Relaxed point defects in AlGaSSe (P63mc)

Each is one defect in a periodic cell, named by the atoms that it adds and removes. Nearby atoms may have rearranged, and its site needn't be the most stable one. Unless it was free, the lattice is the bulk crystal's, which may come from another functional.

One interstitial Al atom (Al15Ga14S14Se14, charge +1), relaxed in r2SCAN+rVV10:
57
Lattice="7.3228 6.3417 0 -1.8307 9.5126 0 0 0 15.9359" pbc="T T T"
S 0.017 4.192 1.779
S 3.674 4.22 1.776
S 1.82 7.379 1.772
S 5.497 7.367 1.818
S 0.011 10.532 1.823
S 3.681 10.553 1.765
S 5.499 13.72 1.827
Al 0.009 2.111 2.813
Al 5.468 5.248 2.826
Al 1.838 5.263 2.766
Al 0.031 8.414 2.827
Al 3.61 8.459 2.779
Al 1.888 11.63 2.781
Al 5.505 11.561 2.782
Ga 0.009 2.109 5.286
Ga 1.841 5.284 5.257
Ga 5.488 5.277 5.301
Ga 0.009 8.444 5.3
Ga 3.652 8.463 5.265
Ga 1.847 11.631 5.264
Ga 5.495 11.615 5.269
Se 0.019 4.228 6.475
Se 3.662 4.22 6.491
Se 1.849 7.389 6.489
Se 5.495 7.405 6.476
Se 0.023 10.569 6.48
Se 3.671 10.567 6.482
Se 5.501 13.727 6.49
S -0.002 2.125 9.712
S 1.82 5.293 9.658
S 5.467 5.288 9.729
S 0.001 8.453 9.731
S 3.657 8.473 9.693
S 1.831 11.619 9.681
S 5.47 11.627 9.696
Al 3.622 4.213 10.647
Al 0 4.252 10.644
Al 1.852 7.385 10.655
Al 5.481 7.415 10.657
Al 0.008 10.583 10.66
Al 3.652 10.575 10.684
Al 5.482 13.737 10.655
Ga 3.538 4.192 13.127
Ga -0.012 4.346 13.131
Ga 1.944 7.359 13.143
Ga 5.457 7.455 13.136
Ga 0.047 10.621 13.14
Ga 5.486 13.717 13.132
Ga 3.655 10.589 13.18
Se -0.002 2.176 14.349
Se 5.448 5.298 14.325
Se 0.026 8.462 14.338
Se 1.805 5.295 14.426
Se 3.666 8.479 14.427
Se 1.831 11.643 14.424
Se 5.473 11.654 14.412
Al 7.312 6.336 15.918

One interstitial Al atom (Al15Ga14S14Se14, charge +3), relaxed in r2SCAN+rVV10:
57
Lattice="7.3228 6.3417 0 -1.8307 9.5126 0 0 0 15.9359" pbc="T T T"
S 0.013 4.225 1.748
S 3.675 4.288 1.691
S -0.038 10.529 1.697
S 3.731 10.525 1.693
S 5.512 13.735 1.749
S 1.847 7.385 1.752
S 5.507 7.389 1.763
Al 1.846 11.622 2.383
Al 0.005 2.116 2.687
Al 1.83 5.274 2.696
Al 5.514 5.275 2.688
Al 0.021 8.437 2.692
Al 3.669 8.435 2.693
Al 5.505 11.628 2.69
Ga 1.847 11.629 4.841
Ga -0.118 2.201 5.192
Ga 1.712 5.27 5.214
Ga 5.639 5.329 5.197
Ga 0.077 8.336 5.205
Ga 3.645 8.299 5.201
Ga 5.558 11.727 5.207
Se 0.067 10.613 6.328
Se 3.621 10.583 6.346
Se 3.69 4.163 6.36
Se -0.041 4.223 6.516
Se 1.859 7.342 6.519
Se 5.505 7.386 6.503
Se 5.544 13.771 6.512
Al 1.837 11.618 7.63
S -0.011 2.113 9.735
S 1.826 5.295 9.744
S 5.471 5.278 9.733
S -0.029 8.457 9.748
S 3.648 8.463 9.734
S 5.483 11.611 9.746
S 1.816 11.624 9.887
Al 5.482 7.398 10.731
Al 0.009 4.228 10.752
Al 3.652 4.384 10.826
Al 1.815 7.416 10.751
Al -0.145 10.495 10.823
Al 3.784 10.49 10.827
Al 5.469 13.724 10.752
Ga -0.011 4.227 13.239
Ga 1.817 7.402 13.238
Ga 5.484 7.401 13.232
Ga 5.488 13.738 13.239
Ga 3.653 4.245 13.301
Ga -0.023 10.556 13.297
Ga 3.67 10.56 13.301
Se -0.027 2.12 14.455
Se 1.798 5.292 14.455
Se 5.496 5.293 14.454
Se -0.015 8.44 14.466
Se 3.641 8.437 14.456
Se 1.815 11.623 14.457
Se 5.489 11.637 14.463

One interstitial Al atom (Al15Ga14S14Se14, charge -1), loosely relaxed in r2SCAN+rVV10:
57
Lattice="7.3228 6.3417 0 -1.8307 9.5126 0 0 0 15.9359" pbc="T T T"
S 5.551 7.424 1.714
S 5.613 13.594 1.737
S 0.132 4.125 1.832
S 3.701 4.142 1.777
S 0.142 10.52 1.793
S 3.765 10.475 1.807
S 1.804 7.351 1.858
Al 5.621 5.262 2.577
Al 0.113 1.929 2.84
Al 3.677 8.29 2.794
Al 5.62 11.486 2.759
Al 1.959 11.561 2.758
Al 1.94 5.269 2.877
Al -0.081 8.485 2.869
Ga 4.219 5.821 4.596
Al 6.894 5.973 4.712
Ga 1.923 11.632 5.248
Ga 0.181 2.354 5.281
Ga 0.287 8.368 5.336
Ga 3.687 8.568 5.251
Ga 5.53 11.64 5.279
Ga 1.668 5.14 5.38
Se 5.593 7.348 6.321
Se 3.688 4.231 6.439
Se 5.576 13.816 6.41
Se 0.104 10.578 6.483
Se 2.029 7.342 6.607
Se 3.727 10.619 6.569
Se -0.12 4.28 6.786
S 5.476 5.313 9.742
S -0.014 8.483 9.745
S 1.814 11.658 9.747
S -0.022 2.13 9.752
S 1.82 5.311 9.759
S 3.656 8.487 9.754
S 5.472 11.67 9.769
Al -0.012 4.252 10.719
Al 3.655 4.257 10.728
Al 1.822 7.43 10.72
Al 5.479 7.418 10.735
Al -0.01 10.596 10.723
Al 3.646 10.604 10.728
Al 5.478 13.783 10.734
Ga -0.005 4.251 13.207
Ga 3.654 4.253 13.216
Ga 1.82 7.427 13.208
Ga 5.482 7.427 13.221
Ga -0.007 10.596 13.212
Ga 3.645 10.596 13.212
Ga 5.484 13.772 13.22
Se -0.014 2.14 14.428
Se 1.815 5.313 14.424
Se 5.475 5.312 14.438
Se -0.014 8.485 14.432
Se 3.64 8.483 14.429
Se 5.476 11.648 14.418
Se 1.814 11.653 14.432

One interstitial Al atom (Al15Ga14S14Se14, charge -3), loosely relaxed in r2SCAN+rVV10:
57
Lattice="7.3228 6.3417 0 -1.8307 9.5126 0 0 0 15.9359" pbc="T T T"
Al 7.219 6.32 0.072
S 1.871 7.181 1.68
S -0.133 10.584 1.693
S 3.902 10.587 1.685
S 3.767 4.035 1.849
S 0.067 4.184 1.844
S 5.425 7.332 1.883
S 5.627 13.806 1.92
Al 1.973 5.149 2.746
Al -0.075 2.063 2.776
Al 5.509 5.188 2.796
Al 3.238 8.674 2.822
Al 1.929 11.171 2.796
Al 5.599 11.659 2.769
Al 0.493 8.656 2.85
Ga 1.912 5.239 5.241
Ga 3.7 8.405 5.229
Ga 1.888 11.593 5.222
Ga 0.034 2.051 5.251
Ga 5.525 5.223 5.275
Ga 0.05 8.392 5.251
Ga 5.523 11.593 5.252
Se 0.062 4.186 6.438
Se 3.717 4.169 6.512
Se 1.888 7.339 6.488
Se 5.538 7.348 6.483
Se 0.049 10.536 6.463
Se 3.715 10.514 6.478
Se 5.538 13.69 6.501
S 1.953 5.258 9.534
S -0.032 8.672 9.629
S 5.266 11.603 9.629
S 1.775 11.641 9.743
S -0.101 2.309 9.782
S 3.52 8.39 9.807
S 5.596 5.304 9.873
Al 3.705 4.281 10.604
Al 5.446 7.466 10.648
Al -0.03 4.713 10.666
Al 1.413 7.183 10.708
Al 3.559 10.494 10.671
Al -0.133 10.716 10.659
Al 5.886 13.545 10.726
Ga -0.039 4.336 13.103
Ga 3.494 4.27 13.073
Ga 1.889 7.408 13.113
Ga 5.428 7.497 13.142
Ga 5.478 13.774 13.13
Ga -0.043 10.645 13.153
Ga 3.614 10.611 13.16
Se 5.384 5.331 14.333
Se -0.056 2.187 14.447
Se 1.766 5.324 14.421
Se -0.007 8.513 14.394
Se 3.628 8.52 14.445
Se 1.783 11.692 14.374
Se 5.429 11.686 14.399

One interstitial Se atom (Al14Ga14S14Se15, charge +2), relaxed in r2SCAN+rVV10:
57
Lattice="7.3228 6.3417 0 -1.8307 9.5126 0 0 0 15.9359" pbc="T T T"
Al 0.047 8.405 0.95
S 0.236 10.664 1.164
S 5.344 7.327 1.457
S -0.018 4.172 1.688
S 3.658 10.583 1.744
S 5.465 13.748 1.72
S 3.706 4.176 1.798
Al 0.05 1.898 1.919
S 1.826 7.372 1.887
Al 1.832 5.17 2.658
Al 5.526 5.397 2.74
Al 3.727 8.483 2.658
Al 1.768 11.555 2.723
Al 5.503 11.619 2.664
Se 0.459 0.854 4.03
Ga 1.746 5.2 5.115
Ga 5.44 11.647 5.142
Ga 5.347 5.352 5.216
Ga 3.743 8.517 5.16
Ga 1.701 11.602 5.263
Ga -0.173 8.718 5.726
Ga -0.061 2 6.09
Se 1.771 7.441 6.162
Se 3.548 4.239 6.427
Se 3.644 10.61 6.402
Se 5.344 13.738 6.442
Se -0.077 4.335 6.489
Se 5.221 7.309 6.719
Se 0.164 10.663 7.042
S 1.838 5.267 9.771
S 5.511 5.265 9.801
S 3.655 8.426 9.8
S 5.51 11.607 9.782
S 0.004 2.099 9.851
S 0.005 8.422 9.859
S 1.852 11.615 9.867
Al 0.019 4.233 10.781
Al 3.671 4.239 10.767
Al 1.85 7.356 10.775
Al 5.485 7.373 10.783
Al 0.016 10.545 10.798
Al 3.702 10.538 10.762
Al 5.489 13.7 10.78
Ga 3.677 4.24 13.244
Ga 3.712 10.517 13.226
Ga 0.021 4.249 13.274
Ga 1.949 7.289 13.268
Ga 5.491 7.358 13.268
Ga 0.036 10.636 13.286
Ga 5.396 13.636 13.27
Se 0.007 8.388 14.426
Se 1.906 11.627 14.423
Se -0.01 2.102 14.476
Se 1.852 5.237 14.537
Se 5.491 5.26 14.505
Se 3.667 8.44 14.498
Se 5.493 11.574 14.517

One interstitial Se atom (Al14Ga14S14Se15, charge +4), loosely relaxed in r2SCAN+rVV10:
57
Lattice="7.3228 6.3417 0 -1.8307 9.5126 0 0 0 15.9359" pbc="T T T"
S 0.033 4.193 1.761
S 3.703 4.271 1.784
S 1.8 7.412 1.755
S 3.675 10.581 1.792
S 5.547 7.375 1.864
S -0.028 10.559 1.864
S 5.508 13.798 1.857
Al 3.614 8.455 2.718
Al 5.541 11.596 2.713
Al 1.859 11.681 2.72
Al 1.836 5.298 2.759
Al 0.01 2.162 2.891
Al 5.475 5.273 2.895
Al 0.049 8.44 2.88
Ga 3.701 8.391 5.249
Ga 5.553 11.696 5.241
Ga 1.823 5.304 5.251
Ga 0.018 8.466 5.348
Ga 1.75 11.633 5.263
Ga -0.001 2.129 5.357
Ga 5.503 5.297 5.368
Se 3.679 10.581 6.282
Se 3.642 4.217 6.462
Se 0.006 4.269 6.487
Se 1.878 7.401 6.485
Se 5.494 7.418 6.537
Se 0.01 10.578 6.532
Se 5.514 13.734 6.523
S -0.008 2.116 9.686
S 5.465 5.267 9.681
S 0 8.438 9.688
S 3.609 8.469 9.685
S 1.862 11.631 9.674
S 5.477 11.571 9.689
S 1.816 5.279 9.806
Al 5.457 7.402 10.566
Al 0.022 10.574 10.574
Al 5.483 13.705 10.572
Al -0.032 4.191 10.657
Al 3.68 4.201 10.655
Al 1.813 7.421 10.671
Al 3.65 10.56 10.698
Ga 5.397 7.436 13.04
Ga 0.101 10.588 13.05
Ga 5.472 13.643 13.045
Ga 3.512 4.085 13.191
Ga -0.045 4.427 13.205
Ga 2.006 7.326 13.216
Ga 3.655 10.563 13.213
Se -0.003 2.061 14.287
Se 5.488 5.289 14.281
Se -0.04 8.451 14.303
Se 1.826 5.263 14.493
Se 3.7 8.451 14.485
Se 1.803 11.576 14.49
Se 5.451 11.661 14.481
Se -0.009 0.045 15.846

One interstitial Se atom (Al14Ga14S14Se15, charge -2), loosely relaxed in r2SCAN+rVV10:
57
Lattice="7.3228 6.3417 0 -1.8307 9.5126 0 0 0 15.9359" pbc="T T T"
S 0.027 4.194 1.644
S 5.515 13.691 1.643
S 3.687 4.187 1.686
S 1.856 7.369 1.663
S 5.511 7.359 1.652
S 0.005 10.527 1.691
S 3.704 10.524 1.692
Al -0.001 2.088 2.625
Al 5.528 5.247 2.631
Al 1.841 5.254 2.633
Al 0.009 8.402 2.626
Al 3.687 8.406 2.641
Al 1.85 11.572 2.64
Al 5.533 11.592 2.636
Ga -0.005 2.079 5.099
Ga 1.844 5.245 5.12
Ga 5.514 5.239 5.117
Ga 0.001 8.394 5.106
Ga 3.685 8.4 5.114
Ga 1.853 11.576 5.121
Ga 5.536 11.583 5.109
Se 0.032 4.178 6.342
Se 3.686 4.187 6.326
Se 1.852 7.366 6.329
Se 5.518 7.353 6.338
Se -0.001 10.519 6.289
Se 3.713 10.52 6.304
Se 5.51 13.686 6.339
Se 1.81 11.207 9.121
S 1.693 5.504 9.541
S 5.476 5.395 9.598
S -0.258 8.491 9.635
S 0.062 2.217 9.729
S 3.726 8.441 9.687
S 5.437 11.62 9.79
Al 1.686 7.583 10.516
Al 5.562 7.42 10.633
Al 0.089 10.604 10.623
Al 3.517 10.567 10.595
Al 0.07 4.325 10.659
Al 5.32 13.765 10.659
Al 3.545 5.46 11.059
S 3.503 3.38 11.755
Ga 2.071 7.187 12.927
Ga 0.058 4.159 13.149
Ga 5.508 7.271 13.088
Ga 0.063 10.39 13.146
Ga 3.565 10.467 13.1
Ga 5.478 13.662 13.138
Ga 3.623 3.994 13.879
Se 0.067 2.028 14.348
Se 0.018 8.269 14.334
Se 3.697 8.337 14.316
Se 5.44 11.504 14.293
Se 5.567 5.246 14.514
Se 1.741 5.303 14.539
Se 1.831 11.258 14.707

One interstitial Se atom (Al14Ga14S14Se15, charge +1, atomic moments summing to 0.6 μB), loosely relaxed in r2SCAN+rVV10:
57
Lattice="7.3228 6.3417 0 -1.8307 9.5126 0 0 0 15.9359" pbc="T T T"
Al 0.009 8.434 1.062
S 0.175 10.684 1.169
S 5.279 7.343 1.429
S -0.043 4.289 1.611
S 1.853 7.345 1.776
S 3.619 10.571 1.816
S 5.429 13.761 1.756
Al -0.048 2.02 1.875
S 3.663 4.188 1.9
Al 1.779 5.203 2.738
Al 3.681 8.457 2.728
Al 5.483 11.616 2.709
Al 5.519 5.461 2.782
Al 1.696 11.536 2.779
Se 0.371 1.164 3.973
Ga 1.779 5.226 5.214
Ga 3.721 8.393 5.249
Ga 5.485 11.609 5.185
Ga 5.432 5.322 5.252
Ga 0.031 8.607 5.302
Ga 1.709 11.508 5.29
Ga -0.009 1.992 6.15
Se 3.614 4.163 6.406
Se 1.861 7.343 6.414
Se 3.682 10.548 6.402
Se 5.485 13.745 6.356
Se -0.042 4.317 6.579
Se 5.3 7.259 6.77
Se 0.182 10.49 6.948
S 0.005 2.103 9.838
S 1.838 5.276 9.769
S 5.511 5.256 9.793
S 0.003 8.425 9.839
S 3.651 8.434 9.798
S 1.838 11.614 9.828
S 5.501 11.621 9.768
Al 3.669 4.23 10.747
Al 3.688 10.555 10.741
Al 0.011 4.241 10.755
Al 1.839 7.368 10.77
Al 5.485 7.372 10.758
Al 0.016 10.543 10.782
Al 5.496 13.71 10.774
Ga 3.674 4.236 13.223
Ga 0.013 4.257 13.244
Ga 5.473 7.363 13.239
Ga 3.691 10.538 13.207
Ga 1.912 7.315 13.266
Ga 0.039 10.617 13.28
Ga 5.406 13.667 13.264
Se -0.021 2.107 14.441
Se 1.893 11.637 14.428
Se 1.848 5.241 14.504
Se 5.477 5.271 14.49
Se -0.01 8.398 14.464
Se 3.657 8.455 14.47
Se 5.483 11.587 14.488

One interstitial Se atom (Al14Ga14S14Se15, charge -1, atomic moments summing to 0.4 μB), loosely relaxed in r2SCAN+rVV10:
57
Lattice="7.3228 6.3417 0 -1.8307 9.5126 0 0 0 15.9359" pbc="T T T"
S 0.023 4.176 1.666
S 3.682 4.176 1.706
S 1.852 7.359 1.679
S 5.511 7.351 1.667
S 0.004 10.515 1.702
S 3.701 10.516 1.699
S 5.514 13.683 1.661
Al 5.526 5.24 2.65
Al 0.001 2.071 2.651
Al 1.836 5.245 2.655
Al 0.008 8.395 2.65
Al 3.684 8.399 2.654
Al 1.85 11.559 2.661
Al 5.527 11.58 2.653
Ga 0.002 2.077 5.123
Ga 1.839 5.248 5.137
Ga 5.524 5.24 5.132
Ga -0.001 8.394 5.125
Ga 3.687 8.403 5.125
Ga 1.846 11.57 5.141
Ga 5.535 11.583 5.125
Se 3.688 4.191 6.326
Se 1.854 7.371 6.338
Se 5.518 7.354 6.349
Se -0.003 10.512 6.32
Se 3.712 10.519 6.318
Se 0.029 4.178 6.359
Se 5.515 13.684 6.36
Se 1.833 11.331 9.151
S 1.69 5.442 9.42
S 5.611 5.382 9.467
S -0.085 8.445 9.728
S 3.705 8.439 9.658
S 0.049 2.163 9.759
S 5.478 11.603 9.751
Al 0.088 4.288 10.638
Al 3.632 5.192 10.616
Al 1.821 7.431 10.582
Al 5.519 7.387 10.616
Al 0.13 10.618 10.616
Al 3.546 10.581 10.564
Al 5.414 13.738 10.629
S 3.44 3.439 11.83
Ga 0.047 4.212 13.126
Ga 1.841 7.299 13.088
Ga 5.486 7.301 13.094
Ga 0.067 10.473 13.124
Ga 3.544 10.5 13.083
Ga 5.414 13.669 13.112
Ga 3.6 4.065 13.952
Se 0.027 2.062 14.288
Se -0.053 8.337 14.322
Se 3.658 8.361 14.307
Se 5.419 11.526 14.275
Se 5.561 5.287 14.519
Se 1.688 5.33 14.58
Se 1.821 11.3 14.708

One interstitial S atom (Al14Ga14S15Se14, charge +2), loosely relaxed in r2SCAN+rVV10:
57
Lattice="7.3228 6.3417 0 -1.8307 9.5126 0 0 0 15.9359" pbc="T T T"
S 0.254 10.698 1.09
S 5.327 7.419 1.514
S 0.026 4.285 1.715
S 3.713 10.645 1.739
S 5.474 13.823 1.727
S 3.672 4.335 1.783
Al 0.076 2.007 1.889
S 1.722 7.569 2.028
Al -0.152 8.847 2.34
Al 1.792 11.667 2.57
Al 1.823 5.328 2.737
Al 5.529 5.438 2.724
Al 3.71 8.554 2.727
Al 5.525 11.692 2.688
S 0.538 0.828 3.812
Ga 1.829 11.517 5.107
Ga 1.831 5.195 5.189
Ga 5.481 5.299 5.199
Ga 3.751 8.47 5.231
Ga 5.541 11.592 5.165
Ga 0.082 1.821 5.896
Se 3.681 4.119 6.343
Se 0.006 4.149 6.41
Se 3.703 10.577 6.396
Se 2.041 7.234 6.556
Se 5.362 13.608 6.583
Se 5.391 7.264 6.653
Se 0.283 10.718 6.94
Ga 0.046 8.383 6.994
S 0.006 2.111 9.745
S 1.839 5.256 9.694
S 5.513 5.281 9.717
S 0.014 8.42 9.658
S 3.685 8.439 9.724
S 5.524 11.595 9.707
S 1.874 11.627 9.791
Al 0.026 4.228 10.732
Al 3.682 4.251 10.703
Al 1.887 7.348 10.688
Al 5.511 7.383 10.733
Al 3.713 10.545 10.715
Al 0.017 10.59 10.706
Al 5.471 13.69 10.692
Ga 0.027 4.262 13.222
Ga 3.68 4.279 13.169
Ga 1.843 7.397 13.182
Ga 5.48 7.396 13.219
Ga 0.025 10.544 13.199
Ga 3.727 10.55 13.172
Ga 5.512 13.736 13.182
Se 1.879 11.648 14.306
Se 0.006 2.118 14.407
Se 1.856 5.304 14.427
Se 5.516 5.278 14.403
Se 0.009 8.436 14.395
Se 3.641 8.463 14.412
Se 5.502 11.639 14.422

One interstitial S atom (Al14Ga14S15Se14, charge -2), loosely relaxed in r2SCAN+rVV10:
57
Lattice="7.3228 6.3417 0 -1.8307 9.5126 0 0 0 15.9359" pbc="T T T"
S 5.374 7.491 1.645
S 0.056 4.217 1.75
S 0.157 10.642 1.675
S 5.489 13.586 1.659
S 3.662 4.286 1.756
S 1.795 7.377 1.756
S 3.671 10.576 1.87
Al 0.022 2.029 2.743
Al 5.57 5.349 2.744
Al 1.832 5.292 2.801
Al 3.601 8.418 2.751
Al -0.096 8.489 2.754
Al 5.566 11.59 2.758
Al 1.847 11.72 2.761
S 7.318 6.351 3.812
Ga 0.025 2.299 5.258
Ga 5.337 5.207 5.261
Ga 0.145 8.335 5.266
Ga 3.657 8.419 5.26
Ga 5.543 11.639 5.263
Ga 1.82 11.672 5.261
Ga 1.832 5.29 5.355
Se 0.034 10.552 6.449
Se 3.678 10.578 6.425
Se 5.516 7.426 6.463
Se 5.482 13.734 6.474
Se 3.586 4.167 6.655
Se -0.003 4.333 6.655
Se 1.946 7.375 6.651
S -0.009 2.109 9.713
S 1.821 5.284 9.738
S 5.482 5.285 9.714
S -0.013 8.452 9.715
S 3.66 8.457 9.718
S 1.819 11.616 9.718
S 5.474 11.628 9.721
Al -0.012 4.224 10.679
Al 3.659 4.221 10.68
Al 1.827 7.405 10.68
Al 5.489 7.398 10.684
Al -0.007 10.565 10.683
Al 3.653 10.568 10.686
Al 5.482 13.741 10.684
Ga -0.007 4.228 13.162
Ga 3.656 4.226 13.164
Ga 1.825 7.402 13.164
Ga 5.483 7.403 13.171
Ga 0 10.569 13.17
Ga 3.656 10.57 13.161
Ga 5.489 13.738 13.17
Se -0.01 2.113 14.384
Se 1.816 5.285 14.377
Se 5.48 5.284 14.382
Se -0.012 8.455 14.388
Se 3.641 8.461 14.384
Se 1.826 11.627 14.384
Se 5.478 11.62 14.381

One interstitial S atom (Al14Ga14S15Se14, charge +1, atomic moments summing to 0.5 μB), loosely relaxed in r2SCAN+rVV10:
57
Lattice="7.3228 6.3417 0 -1.8307 9.5126 0 0 0 15.9359" pbc="T T T"
S 0.213 10.708 1.135
S 5.344 7.434 1.467
S 0.003 4.268 1.709
S 3.644 4.314 1.734
S 3.688 10.657 1.674
S 5.452 13.828 1.772
Al 0.061 2.005 2.002
S 1.712 7.577 2.074
Al -0.174 8.846 2.395
Al 1.796 11.663 2.584
Al 1.819 5.311 2.739
Al 5.453 5.457 2.704
Al 3.742 8.574 2.697
Al 5.488 11.665 2.687
S 0.488 0.776 3.868
Ga 1.829 11.474 5.131
Ga 5.497 11.549 5.144
Ga 1.853 5.153 5.169
Ga 5.37 5.316 5.151
Ga 3.853 8.447 5.161
Ga 0.118 1.828 5.969
Se 3.655 4.081 6.355
Se -0.003 4.177 6.413
Se 2.082 7.252 6.376
Se 3.705 10.523 6.396
Se 5.35 13.653 6.385
Se 5.416 7.257 6.655
Ga 0.065 8.283 7.021
Se 0.311 10.669 6.952
S 1.854 5.277 9.694
S 5.524 5.285 9.72
S 3.685 8.448 9.731
S 5.528 11.618 9.705
S 0.021 2.122 9.759
S 0.019 8.449 9.773
S 1.882 11.64 9.802
Al 0.036 4.249 10.715
Al 3.69 4.263 10.705
Al 1.891 7.363 10.714
Al 5.516 7.39 10.721
Al 0.031 10.607 10.741
Al 3.723 10.559 10.711
Al 5.478 13.706 10.718
Ga 0.039 4.271 13.204
Ga 3.684 4.285 13.174
Ga 1.861 7.396 13.194
Ga 5.489 7.405 13.204
Ga 0.032 10.575 13.211
Ga 3.736 10.561 13.172
Ga 5.51 13.735 13.196
Se 1.895 11.658 14.323
Se 0.004 2.137 14.387
Se 1.858 5.304 14.436
Se 5.516 5.292 14.406
Se 0.018 8.449 14.389
Se 3.657 8.472 14.414
Se 5.518 11.635 14.425

Ga in place of one Al atom (Al13Ga15S14Se14, charge -2), relaxed in r2SCAN+rVV10:
56
Lattice="7.3228 6.3417 0 -1.8307 9.5126 0 0 0 15.9359" pbc="T T T"
S 0.051 4.242 1.741
S 5.369 7.357 1.688
S 0.13 10.521 1.699
S 5.476 13.645 1.714
S 3.677 4.216 1.809
S 1.814 7.4 1.814
S 3.699 10.562 1.831
Al 1.783 5.254 2.695
Al 5.587 5.316 2.728
Al 3.657 8.412 2.724
Al -0.119 8.479 2.721
Al 1.826 11.616 2.731
Al 5.619 11.555 2.691
Ga -0.004 0.992 3.23
Ga 1.845 5.303 5.208
Ga 5.467 5.288 5.203
Ga -0.009 8.466 5.195
Ga 3.666 8.45 5.222
Ga 1.816 11.637 5.229
Ga 5.525 11.649 5.19
Ga 0.001 2.21 5.301
Se 3.693 10.59 6.425
Se 5.486 13.759 6.439
Se 3.639 4.219 6.495
Se 0.02 4.301 6.522
Se 1.849 7.409 6.472
Se 5.48 7.396 6.494
Se 0.025 10.561 6.494
S -0.006 2.115 9.74
S 1.823 5.283 9.744
S 5.484 5.284 9.739
S -0.008 8.452 9.742
S 3.655 8.457 9.734
S 1.822 11.625 9.732
S 5.488 11.623 9.745
Al -0.001 4.226 10.723
Al 3.658 4.225 10.711
Al 1.831 7.398 10.712
Al 5.487 7.4 10.711
Al -0.002 10.569 10.712
Al 3.655 10.571 10.711
Al 5.486 13.74 10.714
Ga 0.001 4.223 13.212
Ga 3.656 4.229 13.198
Ga 1.829 7.395 13.199
Ga 5.491 7.406 13.202
Ga -0.003 10.57 13.204
Ga 3.654 10.574 13.194
Ga 5.488 13.736 13.199
Se -0.008 2.108 14.428
Se 1.824 5.286 14.424
Se 5.482 5.284 14.41
Se -0.011 8.452 14.413
Se 3.647 8.46 14.414
Se 1.822 11.628 14.418
Se 5.478 11.622 14.414

Ga in place of one Se atom (Al14Ga15S14Se13, charge +1), relaxed in r2SCAN+rVV10:
56
Lattice="7.3228 6.3417 0 -1.8307 9.5126 0 0 0 15.9359" pbc="T T T"
S 3.683 4.235 1.784
S 1.855 7.414 1.786
S -0.012 10.583 1.803
S 3.681 10.573 1.79
S 5.508 13.732 1.787
S 0.029 4.234 1.906
S 5.51 7.394 1.927
Al 5.509 5.229 2.816
Al 1.892 5.323 2.808
Al 0.008 8.454 2.773
Al 3.638 8.483 2.824
Al 1.835 11.633 2.768
Al 5.479 11.647 2.818
Al 0.041 2.107 2.896
Ga 1.86 5.303 5.29
Ga 5.503 5.269 5.298
Ga 0.014 8.457 5.264
Ga 3.658 8.477 5.301
Ga 1.851 11.632 5.265
Ga 5.494 11.643 5.297
Ga 0.023 2.115 5.352
Se 3.676 4.222 6.5
Se 0.024 4.256 6.492
Se 1.843 7.41 6.502
Se 5.491 7.392 6.492
Se 0.047 10.561 6.495
Se 3.678 10.587 6.507
Se 5.523 13.756 6.502
S 0.002 2.103 9.481
S 1.832 5.28 9.669
S 5.504 5.259 9.668
S 3.643 8.436 9.715
S -0.014 8.458 9.686
S 5.466 11.606 9.703
S 1.813 11.658 9.705
Al 0.002 4.158 10.534
Al 5.554 7.403 10.534
Al 1.802 7.38 10.647
Al -0.053 10.605 10.58
Al 3.669 4.261 10.674
Al 3.624 10.561 10.661
Al 5.498 13.723 10.652
Ga 0.034 3.899 13.016
Ga 5.827 7.48 13.014
Ga 1.73 7.33 13.136
Ga 3.563 10.536 13.139
Ga -0.239 10.74 13.095
Ga 5.551 13.744 13.146
Ga 3.705 4.313 13.167
Se 3.774 8.328 14.238
Se 5.539 11.487 14.276
Se 1.732 11.678 14.348
Se 1.71 5.158 14.351
Se 5.603 5.384 14.364
Se -0.014 8.559 14.371
Ga 6.266 9.032 15.562

Ga in place of one Se atom (Al14Ga15S14Se13, charge +3), relaxed in r2SCAN+rVV10:
56
Lattice="7.3228 6.3417 0 -1.8307 9.5126 0 0 0 15.9359" pbc="T T T"
S 0.007 4.148 1.729
S 3.686 4.264 1.695
S 1.841 7.413 1.697
S 5.587 7.465 1.735
S -0.074 10.631 1.73
S 3.65 10.585 1.681
S 5.51 13.732 1.69
Al 1.852 5.301 2.691
Al 5.528 5.286 2.691
Al -0.003 8.448 2.692
Al 3.652 8.492 2.693
Al 5.472 11.622 2.69
Al 1.84 11.669 2.684
Al 0.005 2.135 2.935
Ga 1.814 5.289 5.187
Ga 5.492 5.32 5.187
Ga 0.004 8.503 5.187
Ga 3.687 8.463 5.192
Ga 1.812 11.625 5.185
Ga 5.509 11.629 5.188
Ga 0.005 2.129 5.387
Se 3.667 4.236 6.363
Se 1.84 7.417 6.363
Se 3.67 10.586 6.377
Se 5.504 13.76 6.363
Se 0.009 4.283 6.468
Se 5.47 7.39 6.471
Se 0.045 10.568 6.477
S -0.006 2.1 9.681
S 1.838 5.279 9.71
S 5.491 5.251 9.714
S -0.009 8.42 9.735
S 3.628 8.44 9.742
S 1.835 11.626 9.737
S 5.458 11.612 9.727
Al -0.004 4.217 10.573
Al 5.492 7.378 10.573
Al -0.007 10.556 10.588
Al 3.658 4.229 10.696
Al 1.815 7.37 10.707
Al 3.648 10.55 10.706
Al 5.484 13.719 10.697
Ga -0.007 4.494 13.073
Ga 5.271 7.225 13.074
Ga 0.241 10.439 13.092
Ga 3.644 4.237 13.205
Ga 1.8 7.359 13.234
Ga 3.664 10.521 13.21
Ga 5.499 13.735 13.203
Se 1.778 5.206 14.501
Se 5.522 5.292 14.478
Se 3.692 8.39 14.468
Se -0.03 8.481 14.485
Se 1.805 11.646 14.467
Se 5.506 11.557 14.468
Ga 0.009 2.087 15.654
